Relaxed structures: amorphous SiO2/HfO2 with an oxide layer of 75% Pm and 25% Sr

Each slab has the added oxide between SiO2 below and HfO2 above. Learned potentials melted, quenched and relaxed it. DFT then relaxed only its middle, for up to 12 steps.

A slab (Hf24O107Pm6Si24Sr2), relaxed in r2SCAN:
163
Lattice="10.5 0 0 0 10.5 0 0 0 29" pbc="T T F"
O 4.816 9.271 5.162
O 5.303 1.534 5.288
O 2.946 6.941 5.385
O 7.318 10.379 5.373
O 1.127 8.597 5.476
O 5.71 4.229 5.589
Si 5.718 0.02 5.736
O 1.994 0.681 5.806
O 5.503 6.865 5.87
Si 4.252 7.87 5.878
O 0.053 6.23 5.952
O 3.381 3.003 6.136
O 7.854 5.862 6.088
Si 1.434 7.113 6.071
O 9.991 10.393 6.079
O 0.699 2.908 6.246
Si 5.011 2.874 6.17
Si 1.025 9.971 6.305
Si 8.499 0.38 6.385
O 8.59 2.023 6.363
Si 6.28 5.552 6.377
Si 2.096 2.129 6.562
Si 9.253 5.872 6.92
Si 9.8 2.844 7.093
O 3.852 8.416 7.345
O 5.594 0.103 7.359
O 9.397 4.352 7.459
O 5.571 2.79 7.715
O 1.685 7.072 7.691
O 1.512 9.627 7.835
O 8.112 10.235 7.829
O 6.005 5.307 7.978
O 2.183 1.842 8.166
O 9.069 6.907 8.184
Si 2.499 8.381 8.226
O 10.091 1.973 8.429
Si 6.66 10.375 8.541
Si 5.738 3.947 8.854
O 6.309 8.888 9.086
Si 1.011 2.176 9.271
Si 8.155 5.716 9.437
O 7.309 4.245 9.461
O 2.972 8.275 9.748
O 6.75 0.856 9.829
O 1.145 3.766 9.772
O 4.732 3.783 10.092
O 9.45 5.193 10.208
O 7.276 6.792 10.269
Si 6.56 8.211 10.522
O 1.143 1.202 10.563
Si 0.471 4.994 10.604
O 1.061 6.526 10.623
O 9.216 0.58 10.767
O 3.944 6.008 10.972
Si 3.677 7.594 11.047
Si 7.669 0.406 11.113
O 5.116 8.276 11.281
O 0.437 9.158 11.36
O 7.492 9.26 11.361
Si 0.126 0.283 11.52
Si 4.638 4.634 11.52
Si 1.03 7.715 11.771
O 6.176 4.841 12.03
O 0.487 4.556 12.19
O 2.593 7.899 12.224
O 7.198 0.998 12.5
O 3.832 3.986 12.753
O 0.13 0.784 13.025
O 8.623 5.322 12.964
O 0.22 7.058 13.047
O 6.768 7.221 13.089
Si 7.038 5.675 13.171
Si 10.181 5.503 13.291
Sr 1.612 2.724 13.631
Pm 6.936 9.346 13.826
Pm 6.628 2.443 14.182
O 6.628 4.879 14.541
O 5.383 0.615 14.668
O 0.107 5.021 14.739
O 2.176 0.643 14.833
Pm 4.292 4.947 15.028
O 8.899 9.079 14.997
O 8.447 2.062 15.243
O 3.687 7.099 15.239
Pm 10.29 0.494 15.528
O 2.989 3.198 15.662
Sr 1.251 7.312 15.688
O 6.509 8.205 15.695
Hf 3.75 1.038 15.796
O 0.405 2.6 16.228
O 5.581 3.027 16.281
Pm 9.01 3.986 16.361
Hf 4.849 7.798 16.707
O 3.961 9.651 16.689
Hf 8.272 8.229 16.76
O 9.667 6.755 16.912
O 4.74 5.744 17.203
O 0.992 9.772 17.281
Hf 1.777 3.508 17.374
O 1.983 5.632 17.382
O 8.82 9.984 17.509
O 3.026 1.304 17.724
O 7.339 5.09 17.852
Hf 5.634 4.041 17.966
O 10.431 4.337 18.102
O 6.607 7.901 18.143
Hf 2.761 9.613 18.425
O 3.759 7.842 18.509
O 8.59 2.431 18.608
O 3.57 3.867 18.551
Pm 7.048 0.752 18.945
Hf 0.005 6.316 18.892
Hf 3.3 5.945 19.014
O 1.181 7.933 18.978
Hf 10.265 9.487 19.02
O 8.999 7.754 19.177
O 5.568 2.515 19.269
O 1.4 2.595 19.252
Hf 7.205 6.455 19.351
Hf 3.617 1.964 19.511
O 4.585 0.105 19.572
Hf 10.04 3.138 19.682
O 5.316 5.516 19.76
O 1.552 10.415 19.848
O 8.892 5.177 19.919
O 1.582 5.354 19.928
O 8.823 0.012 19.98
O 3.402 1.384 21.486
O 6.898 1.381 21.487
O 10.402 1.38 21.492
O 3.404 6.634 21.493
O 6.9 6.63 21.496
O 10.399 6.63 21.496
O 3.397 4.107 21.688
O 6.898 4.106 21.687
O 10.403 4.103 21.687
O 3.398 9.358 21.691
O 6.901 9.353 21.686
O 10.399 9.354 21.683
Hf 1.649 5.219 21.98
Hf 5.148 5.22 21.981
Hf 8.651 5.22 21.978
Hf 1.648 10.47 21.973
Hf 5.151 10.468 21.974
Hf 8.649 10.469 21.973
Hf 3.399 2.631 23.073
Hf 6.897 2.633 23.071
Hf 10.4 2.634 23.074
Hf 3.399 7.884 23.078
Hf 6.9 7.882 23.078
Hf 10.4 7.886 23.075
O 1.657 1.338 23.446
O 5.151 1.338 23.445
O 8.642 1.341 23.443
O 1.656 6.591 23.45
O 1.647 3.778 23.506
O 5.145 3.778 23.502
O 8.651 3.78 23.498
O 5.15 6.587 23.455
O 8.651 6.59 23.451
O 1.645 9.031 23.5
O 5.151 9.028 23.499
O 8.65 9.031 23.499

A slab (Hf24O107Pm6Si24Sr2), relaxed in r2SCAN:
163
Lattice="10.5 0 0 0 10.5 0 0 0 29" pbc="T T F"
O 3.835 1.949 5.083
O 5.42 7.312 5.082
O 7.179 9.641 5.244
O 4.566 9.791 5.166
O 4.214 4.76 5.33
O 2.009 0.063 5.517
O 2.869 7.014 5.621
O 0.617 8.298 5.574
Si 5.799 8.831 5.648
O 9.753 10.49 5.575
Si 3.579 0.453 5.726
O 0.619 5.64 5.71
Si 4.319 6.324 5.826
O 7.817 1.751 5.933
Si 3.627 3.347 5.929
Si 8.202 0.136 6.056
O 2.006 3.444 6.107
Si 0.658 9.84 6.072
O 9.778 3.491 6.217
Si 1.352 7.005 6.17
Si 0.667 4.243 6.54
Si 8.435 2.931 6.917
O 5.976 8.555 7.241
O 3.978 0.544 7.304
O 4.425 3.103 7.325
O 7.401 4.099 7.44
O 4.625 6.351 7.428
O 0.725 9.852 7.681
O 8.092 10.269 7.65
O 1.272 7.04 7.803
O 0.771 4.534 8.138
Si 4.677 1.736 8.163
O 8.822 2.155 8.284
Si 5.634 7.336 8.254
O 6.238 1.427 8.487
Si 7.788 0.97 8.698
O 6.863 6.361 8.704
Si 6.768 4.761 8.927
Si 1.29 5.859 8.893
Si 1.209 9.602 9.223
O 2.654 5.148 9.308
O 5.21 4.718 9.444
O 2.745 9.089 9.436
O 5.307 8.23 9.534
O 3.946 1.782 9.59
O 0.998 0.505 10.018
O 0.158 6.038 10.029
O 0.234 8.572 9.975
O 8.125 0.48 10.165
O 7.6 4.181 10.233
Si 3.938 5.356 10.239
Sr 10.126 3.582 10.319
Si 3.947 8.515 10.396
O 3.627 6.92 10.651
Si 10.185 7.393 10.938
O 8.641 7.497 11.185
O 3.826 4.537 11.616
O 4.474 9.474 11.552
Si 0.862 0.644 11.654
Si 8.365 0.774 11.764
Pm 4.052 1.398 11.762
O 1.025 2.286 11.75
O 5.896 2.675 11.786
Si 7.223 3.512 11.823
O 8.511 2.417 11.866
O 9.861 0.217 12.118
O 0.627 7.186 12.237
Pm 6.835 8.382 12.217
O 1.991 0.034 12.56
O 7.247 0.07 12.603
O 5.479 6.44 12.566
O 0.929 4.56 12.697
Si 4.245 5.43 12.923
O 7.563 4.463 13.069
Si 1.321 3.023 13.256
Si 1.208 6.082 13.287
O 2.882 6.259 13.313
O 2.866 2.696 13.554
O 4.821 4.601 14.168
O 7.511 7.757 14.233
O 0.218 2.486 14.29
Hf 6.465 6.102 14.501
O 0.812 6.323 14.776
Sr 1.148 0.081 15.037
Pm 8.566 3.266 15.039
O 5.124 7.081 15.44
O 6.838 2.019 15.641
Pm 2.923 6.808 15.706
Pm 4.344 3.011 15.81
O 7.491 5.059 15.835
O 2.688 1.498 16.256
O 2.231 8.844 16.259
O 3.049 4.716 16.553
O 8.628 0.041 16.874
Pm 7.668 8.429 16.968
Hf 7.372 1.379 17.501
O 8.603 3.212 17.5
O 9.003 6.516 17.529
O 5.904 3.475 17.69
O 6.094 10.268 17.697
O 0.665 10.366 17.826
O 0.751 3.255 17.881
Hf 7.54 5.036 17.918
O 6.351 6.695 17.87
O 1.399 6.733 18.006
Hf 1.922 1.522 18.073
Hf 2.07 8.794 18.204
Hf 2.135 4.775 18.334
O 3.918 8.169 18.631
O 3.235 2.904 18.678
O 3.104 0.047 18.869
O 8.886 8.566 19.044
Hf 10.058 6.748 19.215
O 8.654 1.411 19.314
Hf 9.836 3.177 19.343
Hf 5.001 10.121 19.338
Hf 4.973 3.422 19.437
O 3.773 5.264 19.362
Hf 5.136 6.794 19.408
Hf 9.85 10.264 19.39
O 8.864 4.974 19.495
O 5.791 1.521 19.776
O 0.721 1.541 19.887
O 0.804 4.975 19.893
O 6.262 4.993 19.867
O 0.805 8.557 19.856
O 6.095 8.538 19.963
O 4.87 3.279 21.528
O 10.124 3.263 21.529
O 4.873 6.769 21.528
O 10.128 6.766 21.53
O 4.871 10.266 21.521
O 10.121 10.272 21.523
O 2.148 3.273 21.727
O 7.398 3.272 21.722
O 2.151 6.77 21.724
O 7.403 6.767 21.717
O 2.148 10.271 21.716
O 7.395 10.268 21.727
Hf 1.033 1.52 22.01
Hf 6.285 1.521 22.009
Hf 1.035 5.021 22.015
Hf 6.282 5.021 22.013
Hf 1.035 8.521 22.007
Hf 6.284 8.516 22.009
Hf 3.619 3.272 23.114
Hf 8.869 3.268 23.111
Hf 3.62 6.771 23.113
Hf 8.868 6.766 23.11
Hf 3.619 10.27 23.104
Hf 8.871 10.267 23.109
O 2.472 1.519 23.535
O 4.911 1.522 23.476
O 7.722 1.521 23.537
O 10.162 1.516 23.483
O 2.471 5.024 23.544
O 4.913 5.024 23.488
O 7.721 5.021 23.539
O 10.162 5.016 23.485
O 2.472 8.524 23.534
O 4.913 8.521 23.48
O 7.722 8.513 23.537
O 10.162 8.523 23.477

A slab (Hf24O107Pm6Si24Sr2), relaxed in r2SCAN:
163
Lattice="10.5 0 0 0 10.5 0 0 0 29" pbc="T T F"
O 3.696 0.195 5.249
O 1.957 2.213 5.287
O 0.95 10.071 5.336
O 6.264 9.827 5.449
O 7.103 7.134 5.623
O 8.821 9.131 5.632
Si 2.177 0.62 5.709
O 6.562 4.452 5.717
O 9.173 5.46 5.713
O 1.336 4.87 5.803
O 0.394 7.495 5.964
Si 5.102 0.3 6.106
O 3.919 3.954 6.062
Si 7.304 8.705 6.077
Si 10.387 9.056 6.12
O 5.554 1.892 6.225
Si 2.313 3.588 6.153
Si 7.601 5.665 6.16
Si 0.138 5.901 6.314
Si 5.445 3.518 6.52
O 2.238 0.575 7.318
O 4.855 10.169 7.59
O 2.057 3.175 7.701
O 6.982 8.707 7.691
O 10.259 9.547 7.663
O 7.612 5.646 7.782
O 0.058 5.784 7.928
O 5.776 3.847 8.11
Si 1.889 1.726 8.385
O 4.657 7.613 8.495
Si 5.565 8.991 8.456
O 0.335 1.472 8.782
Si 6.919 4.729 8.914
O 2.092 7.066 8.885
Si 10.296 10.442 8.991
Si 0.878 6.079 9.274
O 3.064 1.533 9.44
O 8.75 0.175 9.542
O 7.984 3.75 9.498
Si 3.509 7.361 9.665
O 6.142 9.591 9.828
O 1.441 4.674 9.964
O 6.21 5.669 10.069
O 8.412 8.248 10.256
Si 7.681 9.677 10.322
O 0.756 10.002 10.271
O 0.013 6.689 10.515
Sr 9.549 2.789 10.608
O 3.609 5.989 10.606
O 3.515 8.608 10.623
Si 3.801 1.779 10.85
O 5.391 1.488 11.001
Si 2.73 4.706 10.99
O 3.583 3.365 11.065
Si 9.161 7.228 11.263
O 8.225 5.952 11.618
Si 6.571 6.105 11.595
Si 1.304 0.08 11.776
O 2.884 0.791 11.795
O 7.386 10.261 11.823
O 6.203 7.598 12.095
O 0.26 1.224 12.23
Si 6.583 1.23 12.162
O 7.827 2.229 12.287
O 2.045 4.788 12.495
O 9.541 7.968 12.626
O 5.93 5.069 12.677
Pm 4.203 9.174 12.665
O 1.668 9.394 12.813
O 5.647 0.867 13.425
Pm 1.122 7.184 13.459
O 3.328 7.363 13.697
O 4.113 3.594 13.825
Si 2.546 4.021 13.904
Pm 7.484 8.582 13.905
Pm 9.523 2.086 14.085
Si 5.543 4.383 14.064
O 1.619 2.781 14.381
O 6.702 3.357 14.566
O 5.398 8.616 14.681
O 7.816 0.518 14.77
O 8.093 6.441 14.936
O 2.235 5.198 14.973
O 10.408 0.419 15.348
Hf 6.132 1.507 15.436
O 9.896 4.047 15.44
O 5.213 5.347 15.365
O 0.226 7.144 15.441
Hf 4.114 7.254 15.525
O 4.365 0.672 15.695
Pm 2.069 0.903 15.831
Si 9.192 7.127 15.901
O 8.607 8.649 16.05
O 3.052 8.834 16.248
Hf 1.085 4.208 16.41
Hf 8.853 0.071 16.541
Pm 7.84 4.42 16.6
O 3.048 3.126 16.83
O 8.604 2.125 16.864
O 5.883 2.955 16.973
O 5.467 7.894 17.108
O 6.533 0.333 17.18
Hf 4.592 9.743 17.157
O 0.829 2.391 17.332
Hf 4.629 4.456 17.335
O 3.372 6.143 17.268
O 9.073 6.397 17.343
O 2.903 0.421 18.019
O 6.184 5.496 18.095
O 0.953 5.095 18.228
O 9.782 0.128 18.29
Hf 9.62 2.173 18.677
Hf 2.663 2.336 18.735
O 9.02 4.136 18.742
Hf 6.073 7.322 18.933
O 3.527 4.232 19.099
O 5.489 9.503 19.081
Hf 2.606 6.014 19.156
Hf 9.66 5.951 19.199
Hf 6.155 0.871 19.259
Sr 1.12 9.792 19.571
O 4.495 1.849 19.655
O 7.873 1.754 19.712
O 4.256 7.104 19.734
O 7.993 7.146 19.696
O 0.894 7.173 19.7
O 0.941 1.969 19.755
O 2.647 0.554 21.378
O 6.152 0.554 21.378
O 9.65 0.553 21.379
O 2.655 5.804 21.378
O 6.156 5.804 21.375
O 9.652 5.803 21.377
O 2.655 3.081 21.578
O 6.157 3.082 21.575
O 9.655 3.082 21.576
O 2.654 8.333 21.573
O 6.153 8.332 21.57
O 9.655 8.331 21.573
Hf 0.904 1.97 21.864
Hf 4.407 1.971 21.863
Hf 7.905 1.969 21.864
Hf 0.904 7.22 21.86
Hf 4.403 7.22 21.858
Hf 7.904 7.22 21.857
Hf 2.656 4.555 22.965
Hf 6.157 4.559 22.963
Hf 9.655 4.555 22.965
Hf 2.653 9.807 22.963
Hf 6.153 9.804 22.962
Hf 9.652 9.806 22.963
O 0.901 0.601 23.337
O 4.401 0.602 23.335
O 7.902 0.602 23.339
O 0.905 5.851 23.333
O 4.407 5.852 23.332
O 7.904 5.855 23.336
O 0.904 3.409 23.392
O 4.408 3.412 23.389
O 7.905 3.413 23.389
O 0.903 8.66 23.385
O 4.404 8.66 23.386
O 7.901 8.661 23.382

A slab (Hf24O107Pm6Si24Sr2), relaxed in r2SCAN:
163
Lattice="10.5 0 0 0 10.5 0 0 0 29" pbc="T T F"
O 8.274 3.358 5.122
O 6.327 1.685 5.203
O 5.627 4.313 5.437
O 10.084 5.055 5.531
O 4.597 10.316 5.563
O 1.891 0.118 5.662
Si 6.782 3.162 5.693
O 0.167 2.249 5.836
Si 9.652 3.538 5.978
O 1.067 7.062 5.984
O 9.02 7.674 6.003
O 9.786 10.264 5.963
Si 5.993 0.391 6.131
O 7.184 9.766 6.065
O 3.271 8.268 6.203
O 3.303 5.57 6.278
Si 10.114 6.482 6.341
Si 3.222 9.884 6.283
Si 0.534 0.724 6.365
Si 8.67 9.215 6.494
Si 4.653 4.762 6.703
Si 2.508 6.942 6.695
O 6.888 3.154 7.322
O 4.352 3.371 7.539
O 9.363 3.619 7.561
O 5.704 0.952 7.655
O 5.41 5.811 7.669
O 3.261 10.345 7.835
O 9.987 6.098 7.933
O 0.81 0.624 7.995
Si 5.638 2.513 8.128
O 8.748 9.251 8.115
O 2.224 7.022 8.288
Si 9.175 4.836 8.6
O 6.569 7.898 8.613
Si 2.168 0.381 8.885
O 7.698 5.417 8.864
Si 6.348 6.304 8.868
Si 7.674 8.893 9.282
O 2.509 1.89 9.401
O 6.017 2.693 9.678
O 0.547 8.472 9.742
Si 1.706 7.344 9.757
O 9.795 4.416 10.015
O 6.996 10.164 10.031
O 5.621 5.924 10.243
O 2.302 10.135 10.334
O 8.507 8.059 10.42
O 3.107 7.69 10.538
O 1.824 3.979 10.73
O 1.026 6.28 10.718
O 9.627 10.387 10.74
Si 2.015 2.405 10.852
Si 9.92 8.793 10.899
Si 0.485 4.817 11.021
Si 6.792 2.578 11.098
O 4.794 9.674 11.09
O 8.353 2.16 11.152
Si 3.308 9.157 11.182
O 0.544 1.854 11.335
Si 6.228 10.281 11.485
Si 9.568 1.204 11.681
Si 5.621 5.366 11.762
O 5.975 1.392 11.888
O 6.526 3.954 11.91
O 2.973 1.953 12.054
O 4.149 4.83 12.193
O 10.155 8.397 12.408
O 10.47 4.781 12.525
O 6.068 6.534 12.743
O 2.841 9.02 12.706
O 6.97 9.63 12.709
Pm 1.566 0.333 13.253
O 9.692 0.858 13.251
Pm 8.022 7.764 13.358
Pm 4.382 2.893 13.535
Pm 3.279 6.649 13.45
Si 0.008 5.307 14.075
O 1.159 6.449 14.303
O 9.005 5.798 14.435
O 3.009 1.475 14.702
O 0.474 4.015 14.93
O 4.034 4.724 14.892
O 3.42 7.787 15.337
O 1.056 10.097 15.309
O 9.168 8.301 15.409
O 6.609 7.545 15.459
Pm 9.231 0.225 15.643
O 7.689 1.891 16.051
Hf 8.332 6.56 16.304
Pm 1.263 7.92 16.287
Hf 2.111 0.988 16.436
Hf 5.05 8.197 16.441
O 0.283 1.826 16.586
Hf 4.116 4.818 16.819
O 7.226 4.972 16.775
Hf 0.634 3.902 16.857
O 2.661 3.062 17.014
O 10.155 5.769 17.007
O 3.092 9.869 17.154
O 2.207 5.449 17.375
Hf 7.323 3.075 17.499
O 4.871 6.559 17.504
O 5.152 3.244 17.594
O 6.011 9.493 17.591
O 9.902 9.635 17.676
O 9.398 3.522 17.972
O 8.396 7.014 18.404
O 2.441 7.843 18.569
O 1.977 1.244 18.656
O 7.441 1.536 18.877
Hf 3.486 2.668 18.868
Hf 6.204 0.055 19.25
Sr 10.005 1.419 19.24
Hf 9.432 5.254 19.151
Hf 9.592 8.54 19.229
Hf 2.743 9.809 19.162
O 4.493 1.113 19.304
Hf 2.136 6.031 19.358
O 0.263 6.861 19.504
Sr 6.192 6.852 19.491
O 3.789 4.54 19.582
O 0.821 4.335 19.665
O 7.756 4.503 19.833
O 4.5 9.156 19.904
O 7.784 9.281 19.875
O 0.789 9.552 19.903
O 2.547 0.314 21.474
O 6.048 0.317 21.475
O 9.538 0.318 21.475
O 2.547 5.565 21.479
O 6.048 5.569 21.48
O 9.539 5.569 21.481
O 2.55 3.038 21.669
O 6.052 3.041 21.675
O 9.549 3.042 21.673
O 2.549 8.288 21.671
O 6.049 8.29 21.675
O 9.548 8.291 21.673
Hf 0.8 4.154 21.961
Hf 4.3 4.154 21.961
Hf 7.799 4.159 21.964
Hf 0.8 9.402 21.957
Hf 4.301 9.403 21.958
Hf 7.799 9.408 21.961
Hf 2.55 1.566 23.057
Hf 6.05 1.568 23.061
Hf 9.548 1.569 23.059
Hf 2.55 6.817 23.061
Hf 6.05 6.818 23.065
Hf 9.548 6.819 23.064
O 0.797 0.273 23.427
O 4.299 0.272 23.429
O 7.798 0.274 23.437
O 0.798 5.523 23.432
O 4.299 5.523 23.434
O 7.797 5.525 23.442
O 0.801 2.714 23.486
O 4.299 2.713 23.487
O 7.801 2.715 23.487
O 0.8 7.965 23.487
O 4.299 7.965 23.488
O 7.801 7.967 23.489

A slab (Hf24O107Pm6Si24Sr2), relaxed in r2SCAN:
163
Lattice="10.5 0 0 0 10.5 0 0 0 30" pbc="T T F"
O 10.432 10.447 5.389
O 2.629 0.649 5.49
O 0.204 5.222 5.487
O 7.85 9.579 5.513
O 2.8 4.302 5.607
O 0.784 2.546 5.668
O 5.471 4.987 5.719
O 8.093 5.905 5.678
O 9.876 7.841 5.841
O 6.049 7.687 5.872
O 5.212 10.276 5.886
Si 1.084 0.961 5.971
Si 1.238 4.073 6.069
Si 9.383 9.387 6.082
O 4.524 2.376 6.203
Si 6.55 6.152 6.186
Si 9.622 6.257 6.188
Si 4.257 4.004 6.302
Si 6.425 9.243 6.27
Si 4.026 0.804 6.359
O 1.032 0.646 7.559
O 1.184 4.244 7.68
O 9.28 9.691 7.688
O 6.723 6.075 7.78
O 9.85 6.064 7.807
O 3.598 0.367 7.892
O 4.113 4.438 7.86
O 6.734 9.429 7.873
Si 8.024 10.09 8.636
Si 2.177 0.593 8.681
O 7.815 1.216 8.726
Si 0.467 5.274 8.7
O 5.628 2.714 9.006
Si 4.784 4.048 9.251
Si 6.747 6.314 9.352
O 2.221 1.997 9.507
O 1.531 6.14 9.495
O 10.256 4.216 9.743
Si 6.909 2.094 9.788
O 6.05 7.671 9.759
O 1.677 10.048 9.815
O 5.747 5.151 9.936
O 8.238 6.333 9.986
O 8.27 9.507 10.104
O 3.479 7.636 10.178
O 3.704 3.849 10.44
O 7.666 3.292 10.556
Si 2.219 6.819 10.818
Si 2.609 2.741 10.869
Si 4.904 7.989 10.864
O 5.063 9.6 10.95
O 6.263 1.266 10.994
Si 10.448 4.148 11.345
O 1.133 7.954 11.288
Si 1.23 9.542 11.297
Si 8.722 6.351 11.542
O 1.378 3.45 11.66
Si 8.706 9.387 11.652
O 10.203 5.705 11.793
O 10.214 10.032 11.774
Si 5.961 0.007 11.912
O 3.27 1.832 12.015
O 2.645 5.93 12.055
O 8.736 7.843 12.136
Si 7.83 3.665 12.177
O 9.43 3.312 12.297
O 7.695 5.324 12.259
O 5.132 7.327 12.275
O 2.414 9.941 12.356
Sr 4.944 4.886 12.511
O 7.431 10.026 12.497
Si 3.335 0.6 13.065
O 6.704 3.176 13.145
O 4.96 0.271 13.2
Sr 3.34 7.297 14.025
O 4.139 3.352 14.438
O 2.717 0.851 14.51
Pm 1.875 3.306 14.652
O 5.615 5.641 14.693
O 1.202 8.757 14.879
O 0.039 1.729 15.072
O 1.895 5.486 15.159
O 5.038 8.524 15.365
Hf 5.789 3.716 15.466
Pm 6.284 10.451 15.515
Hf 0.997 0.091 15.587
Pm 0.101 6.825 15.567
O 7.047 2.168 15.678
O 8.393 6.059 15.745
O 7.771 8.765 15.801
Hf 6.466 7.021 15.89
Pm 9.008 2.018 16.849
O 2.184 2.942 16.842
O 10.04 10.253 16.993
O 6.632 4.829 17.113
O 4.765 0.265 17.241
O 4.732 3.323 17.249
O 4.664 6.762 17.207
O 2.097 0.165 17.29
Pm 3.503 8.729 17.304
O 1.727 7.162 17.368
O 10.069 4.204 17.468
Pm 2.976 5.158 17.507
O 7.405 0.262 17.638
O 9.7 7.172 17.654
Hf 3.506 1.757 17.831
Hf 8.435 5.489 17.819
O 7.17 7.342 17.828
Hf 8.558 8.976 17.822
O 8.076 3.344 18.757
Hf 0.825 0.055 19.021
O 10.149 1.672 18.968
Hf 6.027 3.73 18.995
Hf 5.969 0.036 19.075
Hf 5.643 6.869 19.098
Hf 0.66 7.152 19.126
O 4.917 8.835 19.065
O 5.154 1.875 19.301
O 4.594 5.166 19.273
O 10.057 9.01 19.292
O 2.374 1.58 19.479
Hf 10.078 3.643 19.468
O 1.844 5.442 19.466
O 2.086 8.829 19.511
O 7.147 5.523 19.617
O 7.49 9.204 19.576
O 9.656 5.588 19.724
O 6.114 7.297 21.03
O 0.917 3.542 21.094
O 6.225 3.715 21.137
O 0.957 0.103 21.172
O 0.985 7.133 21.239
O 3.48 7.145 21.237
O 6.292 0.179 21.294
O 3.557 3.683 21.296
O 3.497 0.027 21.382
Hf 2.657 1.89 21.524
Hf 2.45 5.345 21.542
Hf 7.484 8.84 21.53
O 8.752 3.383 21.586
Hf 2.369 8.841 21.606
Hf 7.693 5.21 21.713
O 8.728 7.235 21.757
O 8.803 10.251 22.182
Hf 7.604 1.688 22.672
Hf 4.967 7.118 22.651
Hf 10.331 3.569 22.77
Hf 5.087 3.819 22.805
Hf 10.389 6.91 22.808
Hf 0.064 0.232 22.903
Hf 5.019 10.431 22.904
O 1.327 1.895 23.049
O 4.243 1.895 22.974
O 1.137 5.321 23.112
O 3.824 5.436 23.14
O 6.316 5.647 23.087
O 6.262 8.655 23.099
O 9.197 5.261 23.23
O 3.712 8.778 23.213
O 0.735 8.806 23.256
O 9.415 1.841 23.612
O 6.775 3.174 23.591
O 6.545 0.622 23.911

A slab (Hf24O107Pm6Si24Sr2), relaxed in r2SCAN:
163
Lattice="10.5 0 0 0 10.5 0 0 0 29" pbc="T T F"
O 8.019 7.15 5.051
O 6.321 9.27 5.157
O 5.318 6.712 5.303
O 4.869 4.063 5.444
O 8.17 0.663 5.506
Si 6.573 7.713 5.629
O 5.598 1.404 5.678
O 0.346 6.641 5.698
Si 6.651 0.181 5.943
O 3.066 2.214 5.856
O 2.818 5.676 5.95
Si 4.449 5.534 6.044
O 0.367 1.914 6.095
Si 9.285 6.987 6.09
Si 4.62 2.615 6.176
O 8.524 3.012 6.276
Si 9.27 1.555 6.372
O 1.88 10.378 6.421
Si 1.857 1.486 6.653
Si 1.638 6.504 6.7
O 9.398 8.479 6.742
O 8.886 5.684 6.972
O 2.342 7.92 7.02
O 6.735 7.722 7.249
Si 8.494 4.187 7.388
O 6.513 10.289 7.541
O 4.791 5.529 7.639
O 9.37 0.597 7.695
Si 1.972 9.331 7.655
O 4.869 2.918 7.778
Si 9.541 9.507 7.998
O 7.057 4.287 8.088
O 2.27 1.735 8.241
O 1.124 5.967 8.167
O 9.59 3.572 8.416
Si 5.484 4.293 8.433
Si 6.81 8.898 8.359
O 0.569 9.319 8.491
O 3.149 9.835 8.647
O 8.354 9.023 8.98
Si 2.976 0.812 9.364
O 5.874 8.662 9.624
Si 1.274 5.722 9.779
O 4.463 1.216 9.907
Si 9.433 3.913 10.004
O 5.347 4.575 9.985
O 10.262 5.304 10.272
O 2.259 4.565 10.395
O 1.617 7.139 10.446
O 7.999 4.402 10.6
O 2.209 0.379 10.715
O 10.026 2.618 10.709
Si 6.453 4.371 11.186
Pm 4.423 9.263 11.167
Si 4.86 1.862 11.4
O 6.155 2.806 11.52
O 3.497 2.651 11.81
Si 2.521 3.964 11.933
Sr 8.834 6.568 12.125
Si 1.729 7.552 12.052
O 0.958 9.013 12.083
Si 1.608 -0.001 12.225
O 5.16 0.589 12.328
Si 10.31 2.447 12.318
O 6.316 5.526 12.256
O 3.303 7.761 12.326
O 0.394 0.972 12.523
O 1.035 3.556 12.548
O 3.179 4.916 13.016
O 0.812 6.608 12.963
O 8.974 2.585 13.13
O 2.76 10.472 13.297
O 8.558 5.171 14.047
O 8.269 7.871 14.293
Pm 5.099 5.389 14.355
Pm 4.432 1.522 14.619
O 5.804 3.392 14.656
Pm 1.356 5.136 14.75
O 2.379 2.767 14.955
Pm 8.106 3.012 15.11
Si 8.481 6.42 15.063
Sr 1.586 9.305 15.422
O 10.461 3.465 15.559
O 3.256 6.099 15.623
O 6.649 0.724 15.67
O 0.209 0.895 15.744
Si 1.064 2.3 15.775
O 6.959 6.287 15.762
O 9.972 6.43 15.775
O 3.292 0.279 16.008
Pm 7.051 8.978 15.961
O 1.513 2.228 17.398
O 8.448 2.197 17.43
O 1.469 7.516 17.419
O 5.145 7.493 17.419
O 4.922 2.142 17.506
O 1.46 4.993 17.511
O 8.331 7.574 17.509
O 8.439 10.135 17.5
O 5.017 4.942 17.591
O 8.471 4.953 17.615
Hf 3.285 6.231 17.672
O 5.184 10.083 17.667
Hf 6.673 1.042 17.838
Hf 10.243 6.259 17.831
O 1.409 10.194 17.779
Hf 3.295 0.862 17.897
Hf 10.156 0.914 17.869
Hf 6.724 6.193 17.942
Hf 1.497 3.64 19.075
Hf 4.923 3.563 19.083
Hf 8.488 3.576 19.093
Hf 1.505 8.738 19.125
Hf 5.023 8.751 19.136
O 10.258 2.433 19.223
O 3.271 7.654 19.195
Hf 8.46 8.839 19.158
O 3.165 2.44 19.304
O 6.716 2.483 19.286
O 10.216 7.677 19.293
O 6.736 7.644 19.439
O 3.21 4.969 19.482
O 10.252 4.962 19.528
O 6.738 4.946 19.578
O 3.295 10.146 19.554
O 6.825 10.247 19.563
O 10.111 10.218 19.554
O 1.485 3.808 21.231
O 4.981 3.809 21.234
O 8.49 3.811 21.233
O 1.48 9.059 21.226
O 4.99 9.06 21.227
O 8.485 9.061 21.226
O 1.489 1.087 21.414
O 4.984 1.088 21.42
O 8.486 1.087 21.42
O 1.486 6.333 21.424
O 4.985 6.335 21.422
O 8.483 6.336 21.422
Hf 3.235 5.216 21.716
Hf 6.734 5.22 21.713
Hf 10.235 5.217 21.716
Hf 3.235 10.47 21.705
Hf 6.735 10.47 21.708
Hf 10.237 10.468 21.707
Hf 1.488 2.552 22.812
Hf 4.984 2.552 22.815
Hf 8.488 2.552 22.813
Hf 1.485 7.803 22.811
Hf 4.986 7.804 22.811
Hf 8.485 7.807 22.811
O 3.235 1.399 23.24
O 6.735 1.406 23.236
O 10.239 1.403 23.233
O 3.231 3.843 23.19
O 6.735 3.846 23.184
O 10.24 3.845 23.191
O 3.237 6.653 23.242
O 6.734 6.656 23.24
O 10.233 6.655 23.239
O 3.233 9.093 23.173
O 6.737 9.099 23.183
O 10.234 9.097 23.181
